Relaxed crystal structures

P4O6S (P21/c), relaxed in r2SCAN+rVV10:
{"group": "P2_1/c", "cell": {"a": 8.159, "b": 9.072, "c": 9.447, "beta": 89.97}, "sites": [["P", "4e", 0.0276, 0.0427, 0.2705], ["P", "4e", 0.2991, 0.6113, 0.9016], ["P", "4e", 0.3134, 0.2111, 0.3515], ["P", "4e", 0.3264, 0.0053, 0.1094], ["O", "4e", 0.0981, 0.5832, 0.8718], ["O", "4e", 0.1105, 0.1894, 0.3304], ["O", "4e", 0.122, 0.0152, 0.1249], ["O", "4e", 0.3511, 0.0597, 0.4405], ["O", "4e", 0.3633, 0.614, 0.7361], ["O", "4e", 0.3732, 0.1605, 0.192], ["S", "4e", 0.2039, 0.5514, 0.2444]]}

CuRhP2O7 (P21), relaxed in r2SCAN+rVV10:
{"group": "P2_1", "cell": {"a": 4.761, "b": 8.216, "c": 6.823, "beta": 108.33}, "sites": [["Cu", "2a", 0.7679, 0.38, 0.7525], ["Rh", "2a", 0.2301, 0.3136, 0.232], ["P", "2a", 0.8022, 0.5443, 0.4046], ["P", "2a", 0.6173, 0.1173, 1.0046], ["O", "2a", 0.4237, 0.1185, 0.1443], ["O", "2a", 0.8297, 0.2626, 0.0251], ["O", "2a", 0.2468, 0.4484, -0.0157], ["O", "2a", 0.63, 0.3946, 0.446], ["O", "2a", 0.0614, 0.5071, 0.3304], ["O", "2a", 0.9007, 0.6564, 0.5877], ["O", "2a", 0.5773, 0.6513, 0.2289]]}

ZnRuP2O7 (P21/c), relaxed in r2SCAN+rVV10:
{"group": "P2_1/c", "cell": {"a": 7.031, "b": 8.443, "c": 8.848, "beta": 112.77}, "sites": [["Ru", "4e", 0.2323, 0.9181, 0.1061], ["Zn", "4e", 0.691, 0.4508, 0.8034], ["P", "4e", 0.9355, 0.775, 0.7513], ["P", "4e", 0.5323, 0.7799, 0.4696], ["O", "4e", 0.7491, 0.8406, 0.5942], ["O", "4e", 0.3812, 0.7793, 0.5556], ["O", "4e", 0.1163, 0.77, 0.6946], ["O", "4e", 0.9746, 0.9084, 0.8762], ["O", "4e", 0.8816, 0.6187, 0.8032], ["O", "4e", 0.4792, 0.9097, 0.3389], ["O", "4e", 0.5556, 0.6156, 0.4081]]}

BaRuP2O7 (P21/c), relaxed in r2SCAN+rVV10:
{"group": "P2_1/c", "cell": {"a": 7.07, "b": 10.312, "c": 8.401, "beta": 107.46}, "sites": [["Ba", "4e", 0.1694, 0.3287, 0.0466], ["Ru", "4e", 0.2291, 0.5967, 0.7686], ["P", "4e", 0.4504, 0.6472, 0.1985], ["P", "4e", 0.143, 0.6037, 0.3411], ["O", "4e", 0.3709, 0.588, 0.3465], ["O", "4e", 0.301, 0.5992, 0.039], ["O", "4e", 0.6612, 0.5974, 0.2297], ["O", "4e", 0.4696, 0.7933, 0.2316], ["O", "4e", 0.0651, 0.7326, 0.2531], ["O", "4e", 0.1226, 0.6024, 0.5118], ["O", "4e", 1.0337, 0.4957, 0.2231]]}

KRhP2O7 (P21/c), relaxed in r2SCAN+rVV10:
{"group": "P2_1/c", "cell": {"a": 7.246, "b": 9.966, "c": 8.188, "beta": 107.03}, "sites": [["K", "4e", 0.1768, 0.3234, 0.052], ["Rh", "4e", 0.2316, 0.599, 0.7636], ["P", "4e", 0.446, 0.6409, 0.1961], ["P", "4e", 0.1347, 0.5998, 0.3335], ["O", "4e", 0.3521, 0.5711, 0.3324], ["O", "4e", 0.3125, 0.5986, 0.0248], ["O", "4e", 0.6521, 0.5893, 0.2386], ["O", "4e", 0.4608, 0.7915, 0.2379], ["O", "4e", 0.0731, 0.7353, 0.2462], ["O", "4e", 0.124, 0.5989, 0.5121], ["O", "4e", 0.0101, 0.4941, 0.2171]]}

NaRhP2O7 (P21/c), relaxed in r2SCAN+rVV10:
{"group": "P2_1/c", "cell": {"a": 7.303, "b": 7.818, "c": 9.515, "beta": 112.1}, "sites": [["Na", "4e", 0.2907, 0.481, 0.2926], ["Rh", "4e", 0.2585, 0.0038, 0.2467], ["P", "4e", 0.9221, 0.7541, 0.0416], ["P", "4e", 0.3281, 0.7138, 0.0418], ["O", "4e", -0.0235, 0.9199, 0.1336], ["O", "4e", 0.8126, 0.6277, 0.0987], ["O", "4e", 0.8019, 0.7782, 0.8728], ["O", "4e", 0.1231, 0.6589, 0.0562], ["O", "4e", 0.3682, 0.8997, 0.0963], ["O", "4e", 0.4611, 0.5812, 0.1457], ["O", "4e", 0.3096, 0.7134, 0.8768]]}

LiRhP2O7 (P21), relaxed in r2SCAN+D4:
{"group": "P2_1", "cell": {"a": 4.765, "b": 8.048, "c": 6.974, "beta": 108.92}, "sites": [["Li", "2a", 0.818, 0.445, 0.8168], ["Rh", "2a", 0.2154, 0.3117, 0.2241], ["P", "2a", 0.7969, 0.527, 0.4146], ["P", "2a", 0.5958, 0.1314, 0.9768], ["O", "2a", 0.3873, 0.1242, 0.1012], ["O", "2a", 0.8019, 0.2806, 0.0186], ["O", "2a", 0.2424, 0.4655, 1.0025], ["O", "2a", 0.6252, 0.3672, 0.4157], ["O", "2a", 0.0756, 0.4997, 0.3593], ["O", "2a", 0.8729, 0.6147, 0.6176], ["O", "2a", 0.5919, 0.6581, 0.2555]]}

AgRhP2O7 (P21/c), relaxed in r2SCAN+D4:
{"group": "P2_1/c", "cell": {"a": 7.35, "b": 7.937, "c": 9.53, "beta": 113.03}, "sites": [["Ag", "4e", 0.2876, 0.4711, 0.3048], ["Rh", "4e", 0.2646, 0.0021, 0.2476], ["P", "4e", 0.9182, 0.7548, 0.0418], ["P", "4e", 0.3236, 0.7111, 0.0406], ["O", "4e", 0.9838, 0.919, 0.1336], ["O", "4e", 0.8281, 0.6273, 0.11], ["O", "4e", 0.7794, 0.7862, 0.8768], ["O", "4e", 0.1114, 0.6646, 0.0388], ["O", "4e", 0.3688, 0.8924, 0.101], ["O", "4e", 0.4511, 0.5758, 0.1447], ["O", "4e", 0.3153, 0.711, 0.8784]]}

Zn2FeRu(P2O7)2 (P-1), relaxed in r2SCAN+rVV10:
{"group": "P-1", "cell": {"a": 7.013, "b": 8.443, "c": 8.877, "alpha": 90.07, "beta": 113.18, "gamma": 90.21}, "sites": [["Ru", "2i", 0.2328, 0.9196, 0.1057], ["Fe", "2i", 0.7648, 0.428, 0.3924], ["Zn", "2i", 0.7001, 0.4491, 0.8166], ["Zn", "2i", 0.3059, 0.9439, 0.6915], ["P", "2i", 0.9385, 0.7719, 0.7544], ["P", "2i", 0.0605, 0.2689, 0.7426], ["P", "2i", 0.5291, 0.779, 0.4654], ["P", "2i", 0.4668, 0.2784, 0.0288], ["O", "2i", 0.7495, 0.8323, 0.5947], ["O", "2i", 0.2527, 0.3382, 0.8966], ["O", "2i", 0.3753, 0.7741, 0.5479], ["O", "2i", 0.6235, 0.2788, 0.9482], ["O", "2i", 0.1218, 0.764, 0.7027], ["O", "2i", 0.8861, 0.2672, 0.8063], ["O", "2i", 0.9713, 0.9066, 0.877], ["O", "2i", 0.0181, 0.3981, 0.6134], ["O", "2i", 0.8872, 0.6148, 0.8081], ["O", "2i", 0.1129, 0.1115, 0.6925], ["O", "2i", 0.4825, 0.913, 0.3397], ["O", "2i", 0.5179, 0.4068, 0.1605], ["O", "2i", 0.5486, 0.6167, 0.3966], ["O", "2i", 0.4424, 0.1147, 0.09]]}

Zn2FeRu(P2O7)2 (P-1), relaxed in r2SCAN+rVV10:
{"group": "P-1", "cell": {"a": 7.015, "b": 8.413, "c": 8.987, "alpha": 89.99, "beta": 112.79, "gamma": 89.02}, "sites": [["Zn", "2i", 0.2318, 0.9382, 0.1148], ["Fe", "2i", 0.7636, 0.4355, 0.3944], ["Ru", "2i", 0.7222, 0.4381, 0.8475], ["Zn", "2i", 0.3068, 0.9398, 0.6769], ["P", "2i", 0.9459, 0.7717, 0.7557], ["P", "2i", 0.0586, 0.2601, 0.7339], ["P", "2i", 0.5419, 0.777, 0.4716], ["P", "2i", 0.4619, 0.2678, 0.0261], ["O", "2i", 0.7557, 0.8389, 0.6014], ["O", "2i", 0.2516, 0.3194, 0.8877], ["O", "2i", 0.3878, 0.7666, 0.5531], ["O", "2i", 0.6214, 0.2517, 0.9479], ["O", "2i", 0.1279, 0.7596, 0.7023], ["O", "2i", 0.8869, 0.2493, 0.7988], ["O", "2i", 0.9807, 0.9014, 0.8823], ["O", "2i", 0.0201, 0.3952, 0.6129], ["O", "2i", 0.8933, 0.6135, 0.8043], ["O", "2i", 0.1063, 0.1026, 0.6773], ["O", "2i", 0.4844, 0.9091, 0.3447], ["O", "2i", 0.5075, 0.4061, 0.1431], ["O", "2i", 0.5774, 0.6162, 0.4093], ["O", "2i", 0.4434, 0.1093, 0.1012]]}

Mg2FeRu(P2O7)2 (P-1), relaxed in r2SCAN+D4:
{"group": "P-1", "cell": {"a": 7.027, "b": 8.374, "c": 9.02, "alpha": 89.7, "beta": 113.32, "gamma": 89.53}, "sites": [["Mg", "2i", 0.23, 0.9335, 0.111], ["Fe", "2i", 0.763, 0.4339, 0.3954], ["Ru", "2i", 0.7166, 0.4361, 0.8398], ["Mg", "2i", 0.3117, 0.938, 0.6783], ["P", "2i", 0.9451, 0.7728, 0.7536], ["P", "2i", 0.0619, 0.261, 0.7368], ["P", "2i", 0.5406, 0.778, 0.4692], ["P", "2i", 0.4615, 0.271, 0.0275], ["O", "2i", 0.7564, 0.8424, 0.5974], ["O", "2i", 0.2522, 0.328, 0.89], ["O", "2i", 0.39, 0.7687, 0.5523], ["O", "2i", 0.6203, 0.2529, 0.9503], ["O", "2i", 0.1272, 0.7633, 0.702], ["O", "2i", 0.8904, 0.2459, 0.7993], ["O", "2i", 0.9793, 0.8991, 0.8825], ["O", "2i", 0.019, 0.3942, 0.612], ["O", "2i", 0.8867, 0.6117, 0.7945], ["O", "2i", 0.121, 0.1046, 0.6875], ["O", "2i", 0.481, 0.9083, 0.3404], ["O", "2i", 0.512, 0.4069, 0.1474], ["O", "2i", 0.5763, 0.6158, 0.4089], ["O", "2i", 0.4393, 0.1112, 0.1002]]}

Zn2FeRu(P2O7)2 (P-1), relaxed in r2SCAN+D4:
{"group": "P-1", "cell": {"a": 7.032, "b": 8.398, "c": 8.933, "alpha": 90.07, "beta": 113.44, "gamma": 90.03}, "sites": [["Ru", "2i", 0.2327, 0.9199, 0.1074], ["Zn", "2i", 0.771, 0.4297, 0.3899], ["Zn", "2i", 0.6942, 0.4487, 0.8176], ["Fe", "2i", 0.2983, 0.9446, 0.6823], ["P", "2i", 0.936, 0.7684, 0.7571], ["P", "2i", 0.061, 0.273, 0.7452], ["P", "2i", 0.5271, 0.7745, 0.4673], ["P", "2i", 0.4686, 0.2771, 0.0311], ["O", "2i", 0.7439, 0.829, 0.5992], ["O", "2i", 0.2523, 0.3366, 0.9008], ["O", "2i", 0.3718, 0.7664, 0.548], ["O", "2i", 0.6197, 0.2759, 0.9466], ["O", "2i", 0.1135, 0.7555, 0.7013], ["O", "2i", 0.8847, 0.2686, 0.8047], ["O", "2i", 0.9749, 0.9078, 0.8756], ["O", "2i", 0.022, 0.4052, 0.6194], ["O", "2i", 0.8843, 0.6143, 0.8162], ["O", "2i", 0.1128, 0.1156, 0.6914], ["O", "2i", 0.4789, 0.9096, 0.3431], ["O", "2i", 0.5227, 0.4082, 0.1595], ["O", "2i", 0.5511, 0.6124, 0.3989], ["O", "2i", 0.4444, 0.1142, 0.0948]]}

Cd2FeRu(P2O7)2 (P-1), relaxed in r2SCAN+D4:
{"group": "P-1", "cell": {"a": 7.2, "b": 8.674, "c": 9.065, "alpha": 91.31, "beta": 114.28, "gamma": 91.26}, "sites": [["Fe", "2i", 0.2314, 0.9347, 0.1104], ["Cd", "2i", 0.7481, 0.4395, 0.3763], ["Ru", "2i", 0.7439, 0.4428, 0.8727], ["Cd", "2i", 0.2543, 0.953, 0.6359], ["P", "2i", 0.9237, 0.7706, 0.7476], ["P", "2i", 0.0404, 0.2584, 0.7293], ["P", "2i", 0.5257, 0.7714, 0.4565], ["P", "2i", 0.4659, 0.2561, 0.0184], ["O", "2i", 0.7491, 0.829, 0.5817], ["O", "2i", 0.2769, 0.2672, 0.8492], ["O", "2i", 0.39, 0.7612, 0.5466], ["O", "2i", 0.6465, 0.2565, 0.9661], ["O", "2i", 0.1084, 0.7571, 0.7082], ["O", "2i", 0.9178, 0.263, 0.8322], ["O", "2i", 0.9565, 0.9014, 0.8729], ["O", "2i", 0.0118, 0.3985, 0.6267], ["O", "2i", 0.8511, 0.619, 0.7833], ["O", "2i", 0.0108, 0.1066, 0.6344], ["O", "2i", 0.4723, 0.9028, 0.3377], ["O", "2i", 0.4778, 0.4027, 0.1181], ["O", "2i", 0.5363, 0.6173, 0.3792], ["O", "2i", 0.451, 0.1088, 0.0988]]}

Mg2FeRu(P2O7)2 (P-1), relaxed in r2SCAN+rVV10:
{"group": "P-1", "cell": {"a": 7.041, "b": 8.353, "c": 9.002, "alpha": 89.94, "beta": 113.63, "gamma": 89.54}, "sites": [["Mg", "2i", 0.2296, 0.9346, 0.1124], ["Mg", "2i", 0.7684, 0.432, 0.3902], ["Ru", "2i", 0.7127, 0.4341, 0.8406], ["Fe", "2i", 0.3033, 0.9401, 0.6724], ["P", "2i", 0.9425, 0.7705, 0.7577], ["P", "2i", 0.0603, 0.2657, 0.7369], ["P", "2i", 0.5378, 0.7722, 0.4711], ["P", "2i", 0.4634, 0.27, 0.0298], ["O", "2i", 0.7472, 0.8394, 0.6058], ["O", "2i", 0.2562, 0.3292, 0.8897], ["O", "2i", 0.3813, 0.7586, 0.5497], ["O", "2i", 0.6211, 0.2496, 0.9523], ["O", "2i", 0.1158, 0.7543, 0.6983], ["O", "2i", 0.8939, 0.2471, 0.8033], ["O", "2i", 0.9848, 0.902, 0.8835], ["O", "2i", 0.0159, 0.4017, 0.6157], ["O", "2i", 0.8871, 0.6122, 0.8084], ["O", "2i", 0.1142, 0.1087, 0.6807], ["O", "2i", 0.4773, 0.904, 0.343], ["O", "2i", 0.5187, 0.4068, 0.1509], ["O", "2i", 0.5819, 0.612, 0.4118], ["O", "2i", 0.4332, 0.1113, 0.1007]]}
